Relaxed structures from a DFT study of acetone adsorbed on bare CoSi2(111), ending in a Si-Co-Si trilayer

They can include metastable forms and reference structures, such as a clean host or a free molecule. Learned potentials proposed many of the starting structures, and made any amorphous part.

A slab (3 C, 27 Co, 6 H, 1 O and 54 Si atoms), relaxed in r2SCAN+rVV10 with the first 27 atoms held:
91
Lattice="11.2586 0 0 -5.6293 9.7502 0 0 0 29" pbc="T T F"
Si 0 0 5
Si 3.753 0 5
Si 7.506 0 5
Si -1.876 3.25 5
Si 1.876 3.25 5
Si 5.629 3.25 5
Si -3.753 6.5 5
Si 0 6.5 5
Si 3.753 6.5 5
Co 0 2.167 5.766
Co 3.753 2.167 5.766
Co 7.506 2.167 5.766
Co -1.876 5.417 5.766
Co 1.876 5.417 5.766
Co 5.629 5.417 5.766
Co -3.753 8.667 5.766
Co 0 8.667 5.766
Co 3.753 8.667 5.766
Si 1.876 1.083 6.532
Si 5.629 1.083 6.532
Si 9.382 1.083 6.532
Si 0 4.333 6.532
Si 3.753 4.333 6.532
Si 7.506 4.333 6.532
Si -1.876 7.583 6.532
Si 1.876 7.583 6.532
Si 5.629 7.583 6.532
Si -0.008 2.162 8.035
Si 3.756 2.163 8.04
Si 7.515 2.163 8.039
Si -1.87 5.403 8.041
Si 1.88 5.413 8.047
Si 5.635 5.413 8.039
Si -3.747 8.662 8.042
Si 0.013 8.664 8.045
Si 3.76 8.68 8.043
Co 1.87 1.082 8.829
Co -0.003 4.318 8.841
Co 3.764 4.326 8.84
Co 7.516 4.327 8.844
Co -1.864 7.569 8.848
Co 1.891 7.593 8.848
Co 5.635 7.585 8.836
Co 5.641 1.077 8.851
Co 9.381 1.092 8.857
Si 11.251 0.001 9.636
Si 1.88 3.245 9.622
Si 5.642 3.247 9.633
Si -3.749 6.495 9.61
Si 0.024 6.487 9.62
Si 3.762 6.5 9.625
Si -1.879 9.746 9.569
Si 1.88 9.749 9.647
Si -1.877 3.253 9.667
Si 1.868 1.085 11.116
Si -0.002 4.294 11.12
Si 3.785 4.316 11.12
Si 7.489 4.317 11.125
Si -1.829 7.565 11.138
Si 5.644 7.578 11.126
Si 5.644 1.1 11.153
Si 9.361 1.107 11.156
Si 1.873 7.572 11.153
Co 3.752 0.004 11.836
Co 11.242 0.011 11.931
Co 1.87 3.227 11.921
Co 5.638 3.246 11.94
Co 0.076 6.423 11.91
Co -3.715 6.495 11.905
Co 3.78 6.512 11.92
Co -1.871 3.311 11.996
Co 1.846 9.727 11.954
Si 1.999 5.35 12.499
Si -3.772 8.684 12.489
Si -0.007 2.159 12.597
Si 3.748 2.16 12.569
Si 7.519 2.161 12.61
Si 5.647 5.432 12.577
Si 3.76 8.675 12.574
Si -1.921 5.457 12.73
Si -0.054 8.661 12.664
O -0.704 6.179 13.754
C -0.424 7.533 14.31
H 1.711 7.131 14.548
H -2.529 7.952 14.643
C 0.837 7.408 15.141
C -1.58 7.966 15.179
H -1.41 8.979 15.544
H 1.05 8.369 15.612
H 0.69 6.658 15.923
H -1.661 7.289 16.036

A slab (3 C, 27 Co, 6 H, 1 O and 54 Si atoms), relaxed in r2SCAN+rVV10 with the first 27 atoms held:
91
Lattice="11.2586 0 0 -5.6293 9.7502 0 0 0 29" pbc="T T F"
Si 0 0 5
Si 3.753 0 5
Si 7.506 0 5
Si -1.876 3.25 5
Si 1.876 3.25 5
Si 5.629 3.25 5
Si -3.753 6.5 5
Si 0 6.5 5
Si 3.753 6.5 5
Co 0 2.167 5.766
Co 3.753 2.167 5.766
Co 7.506 2.167 5.766
Co -1.876 5.417 5.766
Co 1.876 5.417 5.766
Co 5.629 5.417 5.766
Co -3.753 8.667 5.766
Co 0 8.667 5.766
Co 3.753 8.667 5.766
Si 1.876 1.083 6.532
Si 5.629 1.083 6.532
Si 9.382 1.083 6.532
Si 0 4.333 6.532
Si 3.753 4.333 6.532
Si 7.506 4.333 6.532
Si -1.876 7.583 6.532
Si 1.876 7.583 6.532
Si 5.629 7.583 6.532
Si -0.002 2.167 8.016
Si 3.738 2.175 8.031
Si 7.519 2.175 8.037
Si -1.877 5.4 8.037
Si 5.629 5.416 8.037
Si -3.768 8.675 8.031
Si 1.881 5.407 8.052
Si 0.011 8.66 8.052
Si 3.763 8.667 8.052
Co 1.86 1.093 8.813
Co 5.621 1.099 8.834
Co 9.402 1.102 8.832
Co -0.007 4.306 8.832
Co 3.761 4.317 8.85
Co 7.505 4.333 8.829
Co -1.895 7.582 8.834
Co 5.647 7.584 8.85
Co 1.887 7.577 8.966
Si 3.743 0.005 9.508
Si 7.514 0.038 9.544
Si -0.029 6.473 9.544
Si 0.001 0.004 9.634
Si 1.873 3.246 9.634
Si 5.647 3.261 9.639
Si 9.369 3.257 9.642
Si 3.792 6.477 9.606
Si 7.505 6.479 9.639
Si 1.842 1.103 11.085
Si 5.649 1.068 11.143
Si 9.368 1.073 11.114
Si 0.002 4.35 11.114
Si 3.76 4.344 11.137
Si 7.509 4.331 11.094
Si -1.854 7.573 11.142
Si 5.623 7.571 11.137
Co 3.706 0.026 11.769
Co 0.175 6.62 11.806
Co 1.859 9.538 11.806
Co 0.029 0.03 11.945
Co 1.865 3.208 11.945
Co 5.663 3.251 11.943
Co 9.361 3.261 11.946
Co 7.521 6.47 11.943
Co 3.627 6.572 11.911
Si 7.513 2.003 12.516
Si 3.761 2.167 12.523
Si 1.863 5.275 12.54
Si -1.732 5.491 12.515
Si 5.537 5.47 12.541
Si -3.75 8.659 12.524
Si 3.869 8.749 12.541
Si -0.025 2.18 12.596
Si -0.196 8.778 12.709
Si 1.898 7.571 13.163
O -0.116 8.73 14.377
C 1.078 8.042 14.87
H 7.793 0.152 15.101
H 0.018 6.167 15.098
C 0.633 6.848 15.689
C 1.887 9.026 15.69
H 1.498 6.297 16.066
H 2.799 8.556 16.064
H 0.041 7.193 16.54
H 1.291 9.361 16.543

A slab (3 C, 27 Co, 6 H, 1 O and 54 Si atoms), relaxed in r2SCAN+rVV10 with the first 27 atoms held:
91
Lattice="11.2586 0 0 -5.6293 9.7502 0 0 0 29" pbc="T T F"
Si 0 0 5
Si 3.753 0 5
Si 7.506 0 5
Si -1.876 3.25 5
Si 1.876 3.25 5
Si 5.629 3.25 5
Si -3.753 6.5 5
Si 0 6.5 5
Si 3.753 6.5 5
Co 0 2.167 5.766
Co 3.753 2.167 5.766
Co 7.506 2.167 5.766
Co -1.876 5.417 5.766
Co 1.876 5.417 5.766
Co 5.629 5.417 5.766
Co -3.753 8.667 5.766
Co 0 8.667 5.766
Co 3.753 8.667 5.766
Si 1.876 1.083 6.532
Si 5.629 1.083 6.532
Si 9.382 1.083 6.532
Si 0 4.333 6.532
Si 3.753 4.333 6.532
Si 7.506 4.333 6.532
Si -1.876 7.583 6.532
Si 1.876 7.583 6.532
Si 5.629 7.583 6.532
Si 0.003 2.147 8.031
Si 3.753 2.148 8.031
Si 7.508 2.162 8.038
Si -1.884 5.416 8.038
Si 5.642 5.415 8.038
Si -3.752 8.665 8.016
Si 1.878 5.422 8.051
Si -0.003 8.672 8.053
Si 3.759 8.671 8.053
Co 1.879 1.063 8.81
Co 5.623 1.094 8.848
Co 9.395 1.094 8.848
Co -0.001 4.312 8.841
Co 3.759 4.313 8.842
Co 7.509 4.326 8.831
Co -1.9 7.586 8.824
Co 5.657 7.585 8.824
Co 1.878 7.589 8.97
Si 1.878 3.228 9.543
Si -0.04 6.483 9.541
Si 3.797 6.484 9.541
Si 7.508 0.039 9.607
Si 5.647 3.254 9.636
Si 9.37 3.254 9.636
Si 7.508 6.481 9.629
Si -5.62 9.745 9.625
Si -1.88 9.745 9.624
Si 1.881 1.043 11.08
Si 5.65 1.073 11.135
Si 9.369 1.073 11.134
Si 7.51 4.33 11.098
Si -1.859 7.573 11.104
Si 5.618 7.573 11.104
Si 0.016 4.349 11.15
Si 3.744 4.349 11.152
Co 1.879 3.183 11.816
Co 0.175 6.581 11.808
Co 3.582 6.581 11.809
Co 0.045 0.003 11.933
Co 3.714 0.003 11.931
Co 5.647 3.267 11.937
Co 9.37 3.267 11.937
Co 7.508 6.481 11.929
Co 1.879 9.596 11.923
Si 7.507 2.058 12.543
Si -0.012 2.155 12.522
Si 3.768 2.155 12.521
Si -1.762 5.496 12.489
Si 5.516 5.497 12.489
Si -0.134 8.72 12.532
Si 3.892 8.72 12.531
Si -3.751 8.639 12.588
Si 1.878 5.199 12.716
Si 1.879 7.581 13.118
C 1.877 5.601 14.668
O 1.878 7.068 14.698
H -0.276 5.52 14.904
H 4.031 5.516 14.906
H 0.569 4.025 15.346
H 3.183 4.024 15.349
C 0.625 5.116 15.366
C 3.128 5.114 15.368
H 0.648 5.447 16.409
H 3.106 5.446 16.411

A slab (3 C, 27 Co, 6 H, 1 O and 54 Si atoms), relaxed in r2SCAN+rVV10 with the first 27 atoms held:
91
Lattice="11.2586 0 0 -5.6293 9.7502 0 0 0 29" pbc="T T F"
Si 0 0 5
Si 3.753 0 5
Si 7.506 0 5
Si -1.876 3.25 5
Si 1.876 3.25 5
Si 5.629 3.25 5
Si -3.753 6.5 5
Si 0 6.5 5
Si 3.753 6.5 5
Co 0 2.167 5.766
Co 3.753 2.167 5.766
Co 7.506 2.167 5.766
Co -1.876 5.417 5.766
Co 1.876 5.417 5.766
Co 5.629 5.417 5.766
Co -3.753 8.667 5.766
Co 0 8.667 5.766
Co 3.753 8.667 5.766
Si 1.876 1.083 6.532
Si 5.629 1.083 6.532
Si 9.382 1.083 6.532
Si 0 4.333 6.532
Si 3.753 4.333 6.532
Si 7.506 4.333 6.532
Si -1.876 7.583 6.532
Si 1.876 7.583 6.532
Si 5.629 7.583 6.532
Si 0 2.174 8.041
Si 3.77 2.172 8.041
Si 7.5 2.17 8.032
Si -1.871 5.404 8.043
Si 1.885 5.412 8.039
Si 5.633 5.399 8.041
Si -3.741 8.66 8.049
Si 0.014 8.668 8.043
Si 3.746 8.662 8.041
Co 1.888 1.087 8.846
Co 5.64 1.086 8.84
Co 9.371 1.089 8.829
Co 0.01 4.33 8.849
Co 7.508 4.322 8.84
Co -1.865 7.577 8.85
Co 1.884 7.576 8.849
Co 5.631 7.572 8.846
Co 3.76 4.329 8.853
Si 11.256 0.001 9.516
Si -1.872 3.252 9.632
Si 1.886 3.255 9.644
Si -3.746 6.491 9.6
Si 0.015 6.491 9.64
Si 3.753 6.489 9.644
Si -1.865 9.748 9.601
Si 1.877 9.745 9.632
Si 5.635 3.246 9.652
Si 5.649 1.085 11.13
Si 9.361 1.095 11.117
Si 0.018 4.326 11.139
Si 3.768 4.324 11.147
Si 7.514 4.314 11.13
Si 1.892 7.571 11.139
Si 1.906 1.089 11.156
Si -1.839 7.562 11.152
Si 5.639 7.555 11.156
Co 11.255 0.002 11.764
Co 7.515 0.002 11.931
Co 9.385 3.24 11.931
Co -3.73 6.49 11.884
Co 0.023 6.486 11.941
Co 3.769 6.489 11.95
Co -1.858 9.735 11.886
Co 1.894 3.241 11.95
Co 5.644 3.241 11.957
Si 0 2.159 12.523
Si -3.753 8.666 12.531
Si 3.759 8.671 12.522
Si 3.771 2.15 12.583
Si 7.514 2.162 12.606
Si -1.861 5.401 12.558
Si 1.888 5.41 12.605
Si 5.652 5.408 12.583
Si 0.021 8.661 12.558
O -4.077 8.846 14.288
H -2.367 6.867 14.731
H -1.505 8.367 14.737
C -2.237 7.788 15.331
C -3.497 8.51 15.362
H -1.843 7.558 16.317
H -5.087 9.425 16.442
C -4.163 8.885 16.629
H -4.365 7.982 17.213
H -3.483 9.495 17.231

A slab (3 C, 27 Co, 6 H, 1 O and 54 Si atoms), relaxed in rev-vdW-DF2 with the first 27 atoms held:
91
Lattice="11.3464 0 0 -5.6732 9.8263 0 0 0 29.2262" pbc="T T F"
Si 0 0 5.039
Si 3.782 0 5.039
Si 7.564 0 5.039
Si -1.891 3.275 5.039
Si 1.891 3.275 5.039
Si 5.673 3.275 5.039
Si -3.782 6.551 5.039
Si 0 6.551 5.039
Si 3.782 6.551 5.039
Co 0 2.184 5.811
Co 3.782 2.184 5.811
Co 7.565 2.184 5.811
Co -1.891 5.459 5.811
Co 1.891 5.459 5.811
Co 5.673 5.459 5.811
Co -3.782 8.735 5.811
Co 0 8.735 5.811
Co 3.782 8.735 5.811
Si 1.891 1.091 6.583
Si 5.673 1.091 6.583
Si 9.455 1.091 6.583
Si 0 4.367 6.583
Si 3.782 4.367 6.583
Si 7.564 4.367 6.583
Si -1.891 7.642 6.583
Si 1.891 7.642 6.583
Si 5.673 7.642 6.583
Si -0.002 2.184 8.078
Si 3.767 2.192 8.093
Si 7.578 2.19 8.1
Si -1.89 5.444 8.1
Si 1.897 5.447 8.115
Si 5.671 5.46 8.102
Si -3.797 8.743 8.093
Si 0.007 8.73 8.114
Si 3.795 8.735 8.115
Co 1.872 1.102 8.88
Co 5.665 1.109 8.904
Co 9.477 1.111 8.904
Co -0.006 4.338 8.904
Co 3.791 4.351 8.923
Co 7.564 4.367 8.901
Co -1.91 7.64 8.904
Co 5.691 7.643 8.923
Co 1.903 7.635 9.028
Si 3.771 0.006 9.603
Si 7.573 0.03 9.626
Si -0.022 6.528 9.626
Si 0.003 0.003 9.719
Si 1.889 3.271 9.719
Si 5.692 3.285 9.725
Si 9.442 3.283 9.725
Si 3.814 6.532 9.7
Si 7.565 6.529 9.725
Si 1.865 1.107 11.169
Si 5.696 1.079 11.227
Si 9.438 1.082 11.205
Si 0 4.386 11.205
Si 3.8 4.376 11.23
Si 7.571 4.363 11.188
Si -1.869 7.629 11.227
Si 5.674 7.623 11.23
Co 3.739 0.024 11.882
Co 0.177 6.673 11.903
Co 1.873 9.611 11.903
Co 0.036 0.03 12.045
Co 1.883 3.229 12.045
Co 5.708 3.274 12.046
Co 9.44 3.284 12.046
Co -3.764 6.521 12.046
Co 3.667 6.617 12.022
Si 7.571 2.021 12.648
Si -1.747 5.534 12.648
Si -0.021 2.196 12.719
Si 3.794 2.179 12.662
Si 1.88 5.311 12.654
Si 5.591 5.507 12.685
Si -3.772 8.726 12.662
Si 3.904 8.817 12.654
Si -0.194 8.846 12.825
Si 1.917 7.628 13.258
O -0.094 8.788 14.51
C 1.108 8.095 14.984
H 7.881 0.134 15.205
H 0.044 6.209 15.207
C 0.675 6.887 15.8
C 1.937 9.074 15.799
H 1.55 6.326 16.16
H 2.862 8.597 16.157
H 0.092 7.226 16.672
H 1.354 9.409 16.671

A slab (3 C, 27 Co, 6 H, 1 O and 54 Si atoms), relaxed in vdW-DF2 with the first 27 atoms held:
91
Lattice="11.6053 0 0 -5.8027 10.0505 0 0 0 29.8932" pbc="T T F"
Si 0 0 5.154
Si 3.869 0 5.154
Si 7.737 0 5.154
Si -1.934 3.35 5.154
Si 1.934 3.35 5.154
Si 5.802 3.35 5.154
Si -3.869 6.7 5.154
Si 0 6.7 5.154
Si 3.869 6.7 5.154
Co 0 2.234 5.944
Co 3.869 2.234 5.944
Co 7.737 2.234 5.944
Co -1.934 5.584 5.944
Co 1.934 5.584 5.944
Co 5.802 5.584 5.944
Co -3.869 8.934 5.944
Co 0 8.934 5.944
Co 3.869 8.934 5.944
Si 1.934 1.116 6.733
Si 5.802 1.116 6.733
Si 9.671 1.116 6.733
Si 0 4.466 6.733
Si 3.869 4.466 6.733
Si 7.737 4.466 6.733
Si -1.934 7.817 6.733
Si 1.934 7.817 6.733
Si 5.802 7.817 6.733
Si -0.002 2.234 8.25
Si 3.846 2.238 8.275
Si 7.755 2.23 8.287
Si -1.922 5.569 8.287
Si 1.939 5.558 8.296
Si 5.795 5.587 8.288
Si -0.002 8.935 8.299
Si 3.893 8.942 8.296
Si -3.884 8.95 8.275
Co 1.906 1.133 9.087
Co 5.791 1.136 9.116
Co 9.701 1.136 9.112
Co -0.002 4.431 9.112
Co 3.877 4.446 9.136
Co 7.739 4.465 9.106
Co -1.957 7.817 9.116
Co 5.825 7.82 9.136
Co 1.949 7.808 9.166
Si 3.853 0.009 9.821
Si 7.747 0.019 9.851
Si -0.011 6.681 9.851
Si 3.891 6.687 9.94
Si 0.004 0.004 9.966
Si 1.932 3.344 9.966
Si 5.826 3.363 9.958
Si 9.658 3.358 9.957
Si 7.737 6.673 9.958
Si 1.905 1.133 11.434
Si 5.836 1.117 11.508
Si 9.654 1.105 11.47
Si 0.001 4.487 11.47
Si 3.89 4.484 11.5
Si 7.749 4.46 11.453
Si -1.918 7.788 11.508
Si 5.798 7.789 11.5
Co 3.827 0.024 12.144
Co 0.143 6.788 12.185
Co 1.929 9.882 12.184
Co 0.037 0.03 12.345
Co -1.933 3.349 12.317
Co 1.927 3.303 12.346
Co 5.832 3.35 12.32
Co -3.854 6.675 12.321
Co 3.778 6.752 12.324
Si 7.75 2.106 12.968
Si -0.016 2.242 13.04
Si 3.88 2.231 12.975
Si 1.927 5.438 12.963
Si -1.817 5.635 12.969
Si 5.735 5.622 13.023
Si -3.86 8.925 12.975
Si 3.991 9.012 12.963
Si -0.187 9.041 13.082
Si 1.958 7.803 13.515
O -0.08 8.98 14.781
C 1.146 8.274 15.27
H 8.034 0.103 15.53
H 0.064 6.392 15.535
C 0.696 7.072 16.108
C 1.962 9.267 16.105
H 1.563 6.514 16.474
H 2.88 8.797 16.47
H 0.123 7.425 16.971
H 1.37 9.588 16.968

A slab (27 Co and 54 Si atoms), relaxed in vdW-DF2 with the first 27 atoms held:
81
Lattice="11.6053 0 0 -5.8027 10.0505 0 0 0 29.8932" pbc="T T F"
Si 0 0 5.154
Si 3.869 0 5.154
Si 7.737 0 5.154
Si -1.934 3.35 5.154
Si 1.934 3.35 5.154
Si 5.802 3.35 5.154
Si -3.869 6.7 5.154
Si 0 6.7 5.154
Si 3.869 6.7 5.154
Co 0 2.234 5.944
Co 3.869 2.234 5.944
Co 7.737 2.234 5.944
Co -1.934 5.584 5.944
Co 1.934 5.584 5.944
Co 5.802 5.584 5.944
Co -3.869 8.934 5.944
Co 0 8.934 5.944
Co 3.869 8.934 5.944
Si 1.934 1.116 6.733
Si 5.802 1.116 6.733
Si 9.671 1.116 6.733
Si 0 4.466 6.733
Si 3.869 4.466 6.733
Si 7.737 4.466 6.733
Si -1.934 7.817 6.733
Si 1.934 7.817 6.733
Si 5.802 7.817 6.733
Si 0.019 2.222 8.262
Si 3.856 2.223 8.262
Si 7.741 2.218 8.287
Si -1.919 5.587 8.287
Si 1.937 5.56 8.295
Si 5.794 5.588 8.286
Si -3.866 8.95 8.262
Si -0.019 8.944 8.295
Si 3.889 8.943 8.295
Co 1.938 1.114 9.102
Co 5.784 1.136 9.124
Co 9.698 1.135 9.124
Co -0.002 4.434 9.125
Co 3.877 4.436 9.125
Co 7.74 4.465 9.093
Co -1.96 7.823 9.124
Co 5.834 7.825 9.125
Co 1.936 7.816 9.151
Si 7.74 0.013 9.895
Si -0.01 6.69 9.895
Si 3.884 6.691 9.896
Si 0.012 0.004 9.978
Si 3.863 0.003 9.974
Si 1.937 3.337 9.978
Si 5.826 3.361 9.962
Si 9.653 3.36 9.962
Si 7.738 6.674 9.962
Si 1.941 1.113 11.445
Si 7.743 4.463 11.428
Si 5.819 1.117 11.491
Si 9.666 1.116 11.492
Si -0.002 4.471 11.492
Si 3.879 4.473 11.492
Si -1.927 7.803 11.491
Si 5.803 7.804 11.492
Co 0.134 6.772 12.232
Co 3.737 6.776 12.233
Co 1.939 9.898 12.232
Co 3.833 0.02 12.347
Co 5.837 3.367 12.325
Co 9.644 3.366 12.324
Co 7.739 6.662 12.325
Co 0.046 0.022 12.353
Co 1.938 3.299 12.354
Si 7.739 2.094 12.987
Si 1.935 5.476 12.963
Si -1.812 5.652 12.987
Si 5.678 5.655 12.99
Si -0.086 8.983 12.959
Si 3.961 8.986 12.963
Si -0.033 2.252 13.055
Si 3.902 2.251 13.054
Si -3.867 8.895 13.054
Si 1.936 7.816 14.033
